Relaxed point defects in CuLi2I3 (Cmc21)

Each is one defect in a periodic cell, named by the atoms that it adds and removes. Nearby atoms may have rearranged, and its site needn't be the most stable one. Unless it was free, the lattice is the bulk crystal's, which may come from another functional.

Te in place of one I atom (Cu8I23Li16Te, charge +1), loosely relaxed in r2SCAN+rVV10:
48
Lattice="0 7.6221 -7.1831 0 7.6221 7.1831 13.2106 0 0" pbc="T T T"
I 6.619 4.976 -4.592
Te 0.649 8.763 -4.602
I 8.487 8.798 -4.554
I 11.233 5.268 -4.477
I 2.211 4.926 -4.399
I 3.886 9.04 -4.423
Cu 0.242 6.516 -3.761
Li 4.413 6.34 -3.67
Li 8.814 6.242 -3.564
Li 10.67 10.179 -3.614
Cu 6.684 10.285 -3.53
Li 1.873 10.764 -3.207
I 2.161 2.5 -1.068
I 0.024 6.443 -1.061
I 6.611 2.595 -0.979
I 4.528 6.292 -0.956
I 6.538 10.21 -1.002
I 0.038 14.084 -0.999
I 11.059 10.075 -0.946
I 8.731 13.841 -0.929
I 8.766 6.269 -0.834
I 4.477 13.933 -0.797
I 11.224 2.415 -0.689
I 2.095 10.137 -0.651
Li 8.803 1.205 -0.131
Cu 6.621 5.017 -0.058
Li 2.204 5.085 -0.146
Li 11.079 12.694 -0.061
Li 4.374 1.319 -0.038
Li 11.108 5.088 -0.011
Li 4.395 8.821 -0.011
Cu 13.139 8.8 0.003
Li 8.769 8.887 0.024
Cu 6.607 12.63 -0.006
Li 2.165 12.768 0.084
Cu 0.224 1.288 0.19
I 6.506 4.932 2.55
I 2.128 5.378 2.596
I 13.034 8.801 2.592
I 11.097 5.075 2.729
I 4.593 8.885 2.694
I 8.795 8.983 2.773
Li 2.167 9.887 3.393
Li 8.752 6.321 3.505
Cu 13.169 6.417 3.61
Cu 6.643 10.207 3.606
Li 4.437 6.366 3.66
Li 11.05 10.287 3.713

Te in place of one I atom (Cu8I23Li16Te, charge +2, atomic moments summing to 0.9 μB), loosely relaxed in r2SCAN+rVV10:
48
Lattice="0 7.6221 -7.1831 0 7.6221 7.1831 13.2106 0 0" pbc="T T T"
I 6.59 5.093 -4.722
I 13.066 8.741 -4.468
I 8.737 8.93 -4.514
I 11.062 5.072 -4.343
I 2.032 5.19 -4.253
I 4.496 8.916 -4.338
Li 4.419 6.222 -3.555
Li 8.78 6.35 -3.615
Cu 6.698 10.234 -3.59
Cu 13.098 6.383 -3.395
Li 10.948 10.134 -3.412
Li 4.666 8.924 -1.512
I 6.477 2.628 -1.206
I 6.896 10.346 -1.021
I 4.496 13.918 -1.04
I 8.783 6.268 -0.89
I 8.823 14.019 -0.89
I 11.112 2.49 -0.817
I 4.537 6.292 -0.838
I 13.208 6.526 -0.822
I 0.103 13.978 -0.839
I 11.431 10.125 -0.693
I 2.127 2.449 -0.621
Cu 6.66 12.792 -0.154
Li 8.734 1.382 -0.074
Cu 6.663 4.993 -0.123
Li 9.037 8.872 -0.057
Li 4.515 1.176 0.02
Li 2.193 5.191 0.025
Te 2.574 9.875 -0.026
Cu 13.12 1.128 0.118
Li 11.05 5.072 0.089
Li 11.051 12.749 0.106
Li 2.328 12.702 0.206
Cu 0.331 8.91 0.34
Li 2.099 2.515 2.287
I 4.173 9.219 2.408
I 6.586 4.944 2.484
I 8.487 8.873 2.631
I 11.051 5.066 2.822
I 2.058 5.163 2.785
I 12.992 8.731 2.889
Li 4.415 6.335 3.375
Cu 6.472 10.319 3.381
Li 8.731 6.296 3.567
Li 10.732 10.101 3.659
Cu 13.116 6.306 3.77
Li 1.885 10.218 3.809

Te in place of one I atom (Cu16I47Li32Te, charge -1), relaxed in r2SCAN+rVV10:
96
Lattice="0 15.2441 0 -13.2106 7.6221 0 0 7.6221 14.3663" pbc="T T T"
Li -2.149 12.762 0.004
Li -11.063 20.385 0.005
Cu 0 1.211 0.173
I -0.001 8.798 2.582
I -6.588 12.622 2.591
Te -0.001 16.519 2.633
I -6.624 20.245 2.59
I -2.136 5.14 2.703
I -4.478 8.946 2.707
I -8.727 8.956 2.705
I -2.087 12.731 2.725
I -11.075 12.761 2.704
I -8.734 16.568 2.708
I -4.483 16.58 2.705
I -11.127 20.353 2.726
Li -4.424 6.34 3.546
Cu 0 6.373 3.549
Li -11.096 10.115 3.542
Li -2.175 10.16 3.544
Li -8.787 13.962 3.545
Li -4.37 13.974 3.53
Cu -0.002 14.214 3.522
Li -2.115 17.739 3.54
Li -11.037 17.783 3.544
Li -8.843 21.595 3.53
Cu -6.61 10.204 3.566
Cu -6.601 17.826 3.566
I 0 6.45 6.156
I -6.606 10.273 6.176
I -0.001 14.068 6.162
I -6.605 17.895 6.175
I -4.487 6.317 6.295
I -11.095 10.119 6.314
I -2.12 10.129 6.291
I -8.725 13.938 6.293
I -4.483 13.941 6.287
I -2.117 17.742 6.311
I -11.092 17.752 6.291
I -8.73 21.563 6.287
Li -2.176 5.094 7.134
Li -8.798 8.922 7.144
Li -4.423 8.921 7.136
Li -11.035 12.716 7.134
Li -2.16 12.744 7.131
Li -8.788 16.543 7.136
Li -4.413 16.545 7.142
Li -11.052 20.367 7.131
Cu -0.001 8.858 7.152
Cu -6.601 12.681 7.169
Cu -0.002 16.461 7.154
Cu -6.611 20.303 7.169
I 0 8.794 9.748
I -6.607 12.613 9.772
I -0.002 16.427 9.775
I -6.604 20.235 9.772
I -4.495 8.94 9.875
I -11.087 12.763 9.876
I -2.115 12.764 9.875
I -8.716 16.562 9.876
I -4.489 16.559 9.891
I -11.096 20.387 9.874
I -2.123 20.385 9.875
I -8.723 24.179 9.893
Li -2.182 10.155 10.721
Li -4.419 13.955 10.748
Li -11.029 17.777 10.719
Li -2.179 17.782 10.742
Li -8.792 21.576 10.748
Li -11.033 25.404 10.742
Cu 0 6.393 10.772
Cu -6.605 10.204 10.775
Li -8.79 13.966 10.751
Cu 0 14.023 10.775
Cu -6.606 17.827 10.775
Li -4.421 21.588 10.751
I 0 21.721 13.344
I -2.1 10.107 13.42
I -0.001 14.066 13.37
I -11.111 17.728 13.417
I -6.617 17.883 13.37
I -6.597 25.505 13.37
I -8.73 13.94 13.485
I -4.48 13.932 13.483
I -2.114 17.764 13.482
I -8.734 21.553 13.482
I -4.482 21.562 13.485
I -11.097 25.387 13.482
Li -2.173 12.666 14.337
Li -4.418 16.541 14.336
Li -8.843 16.555 14.342
Li -11.04 20.286 14.337
Li -8.794 24.161 14.337
Li -4.369 24.177 14.342
Cu -6.607 12.674 14.358
Cu 0 16.479 14.353
Cu -6.606 20.296 14.358

Te in place of one I atom (Cu16I47Li32Te, atomic moments summing to 0.7 μB), loosely relaxed in r2SCAN+rVV10:
96
Lattice="0 15.2441 0 -13.2106 7.6221 0 0 7.6221 14.3663" pbc="T T T"
Cu -6.628 5.058 0.019
Li -2.198 5.111 0.019
Li -8.833 8.938 0.003
Li -4.45 8.924 0.002
Cu -0.028 8.868 0.02
Li -11.054 12.726 0.006
Cu -6.639 12.676 0.018
Li -2.211 12.738 0
Li -4.454 16.538 0.005
Cu -0.103 1.277 0.199
I -0.03 8.807 2.617
I -6.624 12.621 2.616
I -6.626 20.25 2.619
Te -13.045 24.055 2.616
I -4.491 8.933 2.741
I -8.721 8.966 2.746
I -2.156 12.727 2.748
I -11.078 12.823 2.74
I -8.743 16.596 2.734
I -4.504 16.572 2.743
I -2.114 5.099 2.757
I -11.172 20.405 2.752
Li -4.423 6.329 3.593
Cu -0.019 6.404 3.618
Li -2.202 10.149 3.597
Li -10.996 10.242 3.647
Cu -6.6 10.212 3.616
Li -8.787 13.997 3.599
Li -4.447 13.967 3.596
Cu -0.056 14.173 3.551
Li -2.155 17.706 3.589
Li -11.065 17.783 3.594
Cu -6.618 17.843 3.616
Li -8.821 21.605 3.588
I -0.017 6.471 6.219
I -6.61 10.278 6.222
I -0.026 14.064 6.234
I -6.622 17.898 6.221
I -4.497 6.316 6.338
I -2.143 10.131 6.333
I -4.503 13.936 6.34
I -8.735 13.955 6.339
I -2.125 17.74 6.333
I -11.104 17.754 6.334
I -8.74 21.562 6.333
I -11.085 10.152 6.391
Li -2.189 5.102 7.181
Li -8.789 8.92 7.192
Li -4.436 8.918 7.182
Cu -0.02 8.877 7.201
Cu -6.625 12.684 7.209
Li -2.198 12.729 7.188
Li -11.044 12.754 7.199
Li -4.438 16.542 7.184
Cu -0.004 16.486 7.206
Li -8.803 16.553 7.187
Cu -6.622 20.305 7.206
Li -11.05 20.357 7.187
I -0.02 8.823 9.791
I -6.621 12.624 9.804
I -0.018 16.434 9.812
I -6.627 20.246 9.804
I -4.511 8.951 9.915
I -11.11 12.773 9.939
I -2.144 12.762 9.923
I -8.745 16.578 9.919
I -4.513 16.575 9.925
I -11.109 20.389 9.922
I -2.144 20.382 9.921
I -8.739 24.189 9.934
Cu -0.026 6.419 10.798
Cu -6.624 10.216 10.792
Li -2.203 10.161 10.75
Li -8.799 13.978 10.775
Li -4.441 13.973 10.776
Cu -0.021 14.023 10.796
Li -11.05 17.789 10.775
Cu -6.63 17.839 10.795
Li -2.2 17.779 10.772
Li -8.807 21.588 10.776
Li -4.447 21.594 10.769
Li -11.046 25.406 10.772
I -0.026 14.085 13.392
I -6.63 17.893 13.389
I -0.041 21.75 13.385
I -6.631 25.517 13.387
I -2.147 10.13 13.468
I -8.746 13.945 13.51
I -4.507 13.944 13.511
I -11.136 17.765 13.479
I -2.149 17.752 13.504
I -8.752 21.568 13.506
I -4.525 21.564 13.502
I -11.121 25.38 13.51
Li -8.813 24.166 14.362
Li -11.071 27.996 14.355
